Relaxed structures: Cu6ZnO8

In Cu6ZnO8, one O atom in 16 was replaced by F, P or Se. All runs used one cell of 30 atoms, in which the atoms and the lattice relaxed.

Cu6ZnO8 (I4/mmm), relaxed in r2SCAN:
{"group": "I4/mmm", "cell": {"a": 6.366, "c": 9.001}, "sites": [["Cu", "4c", 0, 0.5, 0], ["Cu", "8f", 0.25, 0.25, 0.25], ["O", "16n", 0, 0.2838, 0.1419], ["Zn", "2a", 0, 0, 0]]}

Cu6ZnO8 (I4/mmm), relaxed in PBEsol:
{"group": "I4/mmm", "cell": {"a": 6.357, "c": 8.988}, "sites": [["Cu", "4c", 0, 0.5, 0], ["Cu", "8f", 0.25, 0.25, 0.25], ["O", "16n", 0, 0.2828, 0.1414], ["Zn", "2a", 0, 0, 0]]}

Cu6ZnO8 (I4/mmm), relaxed in HSE06:
{"group": "I4/mmm", "cell": {"a": 6.379, "c": 9.023}, "sites": [["Cu", "4c", 0, 0.5, 0], ["Cu", "8f", 0.25, 0.25, 0.25], ["O", "16n", 0, 0.285, 0.1423], ["Zn", "2a", 0, 0, 0]]}

F substituting for O in Cu6ZnO8 (I4/mmm), 1 in 16, relaxed in r2SCAN:
30
Lattice="0.0201 -4.5061 -4.5061 0 -4.5323 4.5323 -9.0408 0.0201 0.0201" pbc="T T T"
O -1.243 -3.258 -3.258
O -7.745 -5.736 -3.185
F -7.698 -3.152 -3.152
Cu -2.229 -4.526 -2.264
Cu -6.701 -4.532 -2.179
Cu -4.515 -2.242 -2.242
Cu -0.071 -2.211 -2.211
O -5.692 -5.789 -1.257
O -3.171 -5.81 -1.278
O -3.231 -3.252 -1.302
O -1.371 -1.264 -1.264
O -7.745 -7.717 -1.203
O -5.797 -3.188 -1.234
O -7.783 -1.245 -1.245
Zn -0.071 -0.058 -0.058
Cu -2.229 -6.796 0.006
Cu -6.701 -6.711 0
Zn -4.5 -4.502 0.03
Cu -2.289 -2.274 0.006
Cu -6.789 -2.219 0.042
O -5.797 -5.766 1.344
O -3.231 -5.834 1.28
O -3.253 -3.266 1.266
O -5.819 -3.209 1.323
O -1.277 -1.316 1.278
Cu -6.789 -4.491 2.313
Cu -2.289 -4.526 2.258
Cu -4.484 -2.267 2.265
Cu -9.031 -2.247 2.285
O -1.277 -3.254 3.216

F substituting for O in Cu6ZnO8 (I4/mmm), 1 in 16, relaxed in PBEsol:
30
Lattice="0.0224 -4.499 -4.499 0 -4.5267 4.5267 -9.0284 0.0224 0.0224" pbc="T T T"
O -1.236 -3.252 -3.252
O -7.735 -5.723 -3.185
F -7.686 -3.143 -3.143
Cu -2.224 -4.516 -2.257
Cu -6.691 -4.53 -2.177
Cu -4.51 -2.24 -2.24
Cu -0.075 -2.207 -2.207
O -5.676 -5.778 -1.251
O -3.169 -5.795 -1.268
O -3.232 -3.249 -1.292
O -1.367 -1.256 -1.256
O -7.735 -7.712 -1.196
O -5.785 -3.192 -1.228
O -7.778 -1.239 -1.239
Zn -0.069 -0.057 -0.057
Cu -2.224 -6.783 0.011
Cu -6.691 -6.703 -0.004
Zn -4.494 -4.495 0.031
Cu -2.285 -2.268 0.01
Cu -6.781 -2.219 0.041
O -5.785 -5.755 1.335
O -3.232 -5.819 1.277
O -3.249 -3.263 1.264
O -5.805 -3.212 1.315
O -1.27 -1.306 1.276
Cu -6.781 -4.486 2.308
Cu -2.285 -4.517 2.259
Cu -4.475 -2.264 2.262
Cu -9.017 -2.241 2.286
O -1.27 -3.251 3.221

F substituting for O in Cu6ZnO8 (I4/mmm), 1 in 16, relaxed in HSE06:
30
Lattice="0.0412 -4.5103 -4.5103 0 -4.5526 4.5526 -9.0716 0.0412 0.0412" pbc="T T T"
O -1.287 -3.258 -3.258
F -7.736 -3.173 -3.173
Cu -2.228 -4.527 -2.252
Cu -6.704 -4.53 -2.17
Cu -4.515 -2.223 -2.223
Cu -0.064 -2.206 -2.206
O -3.168 -5.81 -1.258
O -3.217 -3.236 -1.298
O -5.691 -5.802 -1.249
O -5.804 -3.168 -1.223
O -7.758 -1.233 -1.233
O -1.382 -1.243 -1.243
Zn -0.069 -0.056 -0.056
Cu -2.228 -6.804 0.026
Cu -6.704 -6.723 0.022
Zn -4.505 -4.505 0.048
Cu -2.293 -2.26 0.028
Cu -6.796 -2.214 0.058
O -3.217 -5.851 1.317
O -3.259 -3.262 1.29
O -5.83 -3.207 1.346
O -7.799 -1.265 1.334
O -1.279 -1.313 1.318
O -5.804 -5.775 1.385
Cu -6.796 -4.495 2.339
Cu -2.293 -4.524 2.293
Cu -4.497 -2.265 2.288
Cu -9.064 -2.245 2.308
O -1.279 -3.235 3.239
O -7.799 -3.218 3.287

P substituting for O in Cu6ZnO8 (I4/mmm), 1 in 16, relaxed in r2SCAN:
30
Lattice="0.0689 -4.4742 -4.4742 0 -4.6311 4.6311 -9.1759 0.0681 0.0681" pbc="T T T"
P -7.878 -3.226 -3.226
O -1.323 -3.209 -3.209
O -7.749 -5.729 -3.011
Cu -2.23 -4.523 -2.201
Cu -4.546 -2.213 -2.213
Cu -0.132 -2.159 -2.159
Cu -9.075 -6.704 -2.073
Cu -6.672 -4.527 -2.038
O -3.284 -3.265 -1.262
O -3.09 -5.842 -1.211
O -5.854 -3.109 -1.177
O -7.945 -1.186 -1.186
O -1.494 -1.214 -1.214
O -7.749 -7.642 -1.098
O -5.576 -5.736 -1.105
Zn -0.238 -0.109 -0.109
Cu -2.23 -6.832 0.108
Cu -6.672 -6.669 0.104
Zn -4.49 -4.51 0.121
Cu -2.342 -2.287 0.062
Cu -6.876 -2.198 0.124
O -3.298 -3.304 1.328
O -1.278 -1.348 1.319
O -3.284 -5.893 1.366
O -5.888 -3.22 1.411
O -5.854 -5.808 1.523
Cu -2.342 -4.57 2.344
Cu -4.508 -2.296 2.335
Cu -6.876 -4.507 2.433
O -1.278 -3.312 3.283

P substituting for O in Cu6ZnO8 (I4/mmm), 1 in 16, relaxed in PBEsol:
30
Lattice="0.0608 -4.4754 -4.4754 0 -4.6106 4.6106 -9.1628 0.0599 0.0599" pbc="T T T"
P -7.874 -3.232 -3.232
O -1.305 -3.216 -3.216
O -7.76 -5.712 -3.04
Cu -2.229 -4.518 -2.209
Cu -4.545 -2.216 -2.216
Cu -0.136 -2.159 -2.159
Cu -9.074 -6.703 -2.092
Cu -6.668 -4.533 -2.05
O -3.285 -3.265 -1.265
O -3.1 -5.829 -1.218
O -5.846 -3.117 -1.181
O -7.93 -1.197 -1.197
O -1.486 -1.214 -1.214
O -7.76 -7.65 -1.101
O -5.57 -5.734 -1.123
Zn -0.226 -0.112 -0.112
Cu -2.229 -6.82 0.093
Cu -6.668 -6.661 0.078
Zn -4.493 -4.505 0.106
Cu -2.343 -2.283 0.054
Cu -6.871 -2.196 0.111
O -3.285 -5.876 1.345
O -3.299 -3.301 1.31
O -1.279 -1.341 1.308
O -5.879 -3.216 1.394
O -5.846 -5.792 1.494
Cu -2.343 -4.557 2.328
Cu -4.499 -2.29 2.32
Cu -6.871 -4.499 2.414
O -1.279 -3.303 3.27

Se substituting for O in Cu6ZnO8 (I4/mmm), 1 in 16, relaxed in r2SCAN:
30
Lattice="0.0895 -4.4944 -4.4944 0 -4.6673 4.6673 -9.1944 0.0887 0.0887" pbc="T T T"
Se -7.912 -3.229 -3.229
O -1.39 -3.186 -3.186
O -7.709 -5.833 -3.002
Cu -2.233 -4.529 -2.185
Cu -4.55 -2.204 -2.204
Cu -9.069 -6.738 -2.071
Cu -0.183 -2.133 -2.133
Cu -6.654 -4.598 -2.023
O -7.709 -7.669 -1.166
O -3.079 -5.853 -1.186
O -3.291 -3.267 -1.235
O -5.846 -3.137 -1.17
O -7.954 -1.152 -1.152
O -1.523 -1.204 -1.204
O -5.553 -5.766 -1.099
Zn -0.27 -0.119 -0.119
Cu -2.233 -6.853 0.138
Cu -6.654 -6.69 0.07
Cu -2.343 -2.286 0.088
Cu -6.868 -2.219 0.13
Zn -4.482 -4.516 0.152
O -1.272 -1.328 1.349
O -3.291 -5.902 1.401
O -5.856 -3.256 1.411
O -3.27 -3.306 1.362
O -5.846 -5.837 1.531
Cu -2.343 -4.579 2.381
Cu -6.868 -4.537 2.448
Cu -4.497 -2.31 2.357
O -1.272 -3.318 3.339

Se substituting for O in Cu6ZnO8 (I4/mmm), 1 in 16, relaxed in PBEsol:
30
Lattice="0.0802 -4.4907 -4.4907 0 -4.6501 4.6501 -9.1835 0.0793 0.0793" pbc="T T T"
Se -7.905 -3.231 -3.231
O -1.372 -3.191 -3.191
O -7.723 -5.813 -3.021
Cu -2.234 -4.523 -2.191
Cu -4.552 -2.208 -2.208
Cu -9.073 -6.735 -2.084
Cu -0.186 -2.13 -2.13
Cu -6.651 -4.6 -2.03
O -7.723 -7.671 -1.163
O -3.088 -5.84 -1.19
O -3.295 -3.265 -1.238
O -5.844 -3.142 -1.174
O -7.942 -1.162 -1.162
O -1.52 -1.201 -1.201
O -5.545 -5.761 -1.111
Zn -0.259 -0.119 -0.119
Cu -6.651 -6.68 0.05
Cu -2.234 -6.841 0.127
Zn -4.484 -4.511 0.139
Cu -2.345 -2.282 0.081
Cu -6.865 -2.218 0.12
O -3.273 -3.306 1.344
O -1.273 -1.325 1.338
O -3.295 -5.888 1.385
O -5.849 -3.254 1.396
O -5.844 -5.824 1.508
Cu -4.488 -2.307 2.343
Cu -2.345 -4.569 2.368
Cu -6.865 -4.531 2.432
O -1.273 -3.312 3.326

Se substituting for O in Cu6ZnO8 (I4/mmm), 1 in 16, relaxed in HSE06:
30
Lattice="0.0399 -4.4833 -4.4833 0 -4.7005 4.7005 -9.2191 0.0376 0.0376" pbc="T T T"
Se -7.931 -3.303 -3.303
O -1.388 -3.218 -3.218
O -7.775 -5.815 -2.958
Cu -2.268 -4.565 -2.203
Cu -4.581 -2.233 -2.233
Cu -9.135 -6.779 -2.078
Cu -0.196 -2.147 -2.147
Cu -6.697 -4.6 -2.005
O -3.312 -3.305 -1.263
O -3.11 -5.904 -1.204
O -5.898 -3.14 -1.192
O -8.045 -1.195 -1.195
O -1.586 -1.242 -1.242
O -7.775 -7.658 -1.114
O -5.6 -5.779 -1.079
Zn -0.33 -0.139 -0.139
Cu -2.268 -6.903 0.136
Cu -6.697 -6.706 0.1
Cu -2.365 -2.328 0.069
Cu -6.906 -2.234 0.128
Zn -4.5 -4.547 0.153
O -1.272 -1.384 1.322
O -3.312 -5.964 1.396
O -5.893 -3.272 1.429
O -3.305 -3.339 1.362
O -5.898 -5.892 1.561
Cu -2.365 -4.631 2.373
Cu -4.516 -2.347 2.353
Cu -6.906 -4.573 2.467
O -1.272 -3.378 3.316
